Relaxed structures: Fm-3m SrF2(111) on Fm-3m Li2S(111)

1 cell of SrF2(111) on 1 of Li2S(111), with [1-10] along [10-1]; the film is strained by −2.0% and −2.0% in the plane and +1.9% along its normal. The learned potential PET-MAD placed the film on the substrate, for up to three pairs of terminations. DFT then relaxed up to 6 Å on each side of the interface, with the rest of the substrate held and the rest of the film rigid, and the same atoms of each slab alone.

The interface (12 F, 12 Li, 6 S and 6 Sr atoms), relaxed in r2SCAN+rVV10:
36
Lattice="4.0021 0 0 -2.001 3.4659 0 0 0 51.2" pbc="T T F"
Li 0.004 0.002 6.534
S 2.005 1.157 7.194
Li 0.004 2.313 8.039
Li 2.002 1.155 9.651
S 0.001 2.311 10.478
Li 0 0 11.278
Li 0 2.311 12.912
S 0 0 13.729
Li 2.001 1.155 14.546
Li 0 0 16.18
S 2.001 1.155 16.997
Li 0 2.311 17.814
Li 2.001 1.155 19.448
S 0 2.311 20.266
Li 0 0.001 21.09
Li 0.001 2.313 22.71
S 0.002 0.003 23.55
Li 2.003 1.159 24.257
F 2.004 1.161 26.074
Sr 0.003 0.006 26.862
F 0.003 2.317 27.735
F 0.004 0.007 29.368
Sr 0.004 2.318 30.241
F 2.005 1.163 31.106
F 0.004 2.318 32.761
Sr 2.005 1.163 33.631
F 0.004 0.007 34.502
F 2.005 1.163 36.156
Sr 0.004 0.007 37.027
F 0.004 2.318 37.897
F 0.004 0.007 39.552
Sr -0.001 2.318 40.425
F 2.007 1.164 41.301
F 0.005 2.315 42.925
Sr 2.005 1.158 43.806
F 0.006 0.007 44.669

The strained slab of Fm-3m SrF2(111) alone (12 F and 6 Sr atoms), relaxed in r2SCAN+rVV10:
18
Lattice="4.0021 0 0 -2.001 3.4659 0 0 0 32" pbc="T T F"
F 2.012 1.166 6.658
Sr 0.009 0.012 7.524
F 0.01 2.323 8.405
F 0.009 0.013 10.027
Sr 0.008 2.324 10.904
F 2.009 1.17 11.778
F 0.008 2.325 13.433
Sr 2.009 1.169 14.303
F 0.008 0.014 15.174
F 2.009 1.169 16.828
Sr 0.008 0.014 17.699
F 0.008 2.325 18.569
F 0.008 0.014 20.224
Sr 0.004 2.325 21.097
F 2.011 1.171 21.974
F 0.009 2.322 23.597
Sr 2.009 1.165 24.478
F 0.011 0.014 25.342
